Relaxed point defects in TiV2C2 (Immm)

Each is one defect in a periodic cell, named by the atoms that it adds and removes. Nearby atoms may have rearranged, and its site needn't be the most stable one. Unless it was free, the lattice is the bulk crystal's, which may come from another functional.

One interstitial Se atom (C30SeTi15V30), relaxed in r2SCAN with the lattice free:
76
Lattice="0 0 9.2963 -7.5024 -6.0464 -4.6482 7.5024 -6.0464 4.6482" pbc="T T T"
C -6.003 -6.016 -3.089
V -4.503 -6.047 -1.773
C -4.469 -8.065 -1.512
C -4.492 -4.032 -1.528
Ti -2.98 -8.065 -0.004
Ti -3.001 -4.107 -0.004
C -4.469 -8.065 1.503
C -1.503 -8.065 1.544
C 1.499 -8.065 1.544
C -4.492 -4.032 1.52
C -1.503 -4.067 1.56
C 1.499 -4.067 1.56
V -1.506 -10.054 1.794
V 1.502 -10.054 1.794
V -1.506 -6.075 1.794
V 1.502 -6.075 1.794
V -4.503 -6.047 1.765
V -1.506 -2.018 1.834
V 1.501 -2.018 1.834
V -0.002 -12.063 2.909
V -3.016 -8.065 2.874
V -0.002 -8.065 2.897
V 3.012 -8.065 2.874
V -0.002 -4.066 2.909
V -3.004 -4.036 2.875
V 3 -4.036 2.875
C -0.002 -10.064 3.129
C -3.015 -6.051 3.12
C -0.002 -6.065 3.129
C 3.011 -6.051 3.12
C -6.003 -6.016 3.08
C -0.002 -2.018 3.143
Ti -1.511 -10.081 4.644
Ti 1.507 -10.081 4.644
Ti -4.506 -5.976 4.644
Ti -1.511 -6.048 4.644
Ti 1.507 -6.048 4.644
Ti 4.502 -5.976 4.644
Ti -1.514 -2.018 4.644
Ti 1.51 -2.018 4.644
C -0.002 -2.018 6.145
C -0.002 -10.064 6.159
C -3.015 -6.051 6.168
C -0.002 -6.065 6.159
C 3.011 -6.051 6.168
C 5.999 -6.016 6.208
V -0.002 -12.063 6.379
V -3.016 -8.065 6.414
V -0.002 -8.065 6.391
V 3.012 -8.065 6.414
V -0.002 -4.066 6.379
V -3.004 -4.036 6.413
V 3 -4.036 6.413
V -1.506 -10.054 7.494
V 1.502 -10.054 7.494
V -1.506 -6.075 7.494
V 1.502 -6.075 7.494
V 4.498 -6.047 7.523
V -1.506 -2.018 7.453
V 1.501 -2.018 7.453
C -1.503 -8.065 7.744
C 1.499 -8.065 7.744
C -1.503 -4.067 7.728
C 1.499 -4.067 7.728
C 4.465 -8.065 7.785
C 4.487 -4.032 7.768
Ti -0.002 -11.742 9.292
Ti -0.002 -8.065 9.292
Ti 2.976 -8.065 9.292
Ti -0.002 -4.387 9.292
Ti 2.996 -4.107 9.292
Se -0.002 -2.018 9.292
C 4.465 -8.065 10.799
C 4.487 -4.032 10.816
V 4.498 -6.047 11.061
C 5.999 -6.016 12.376
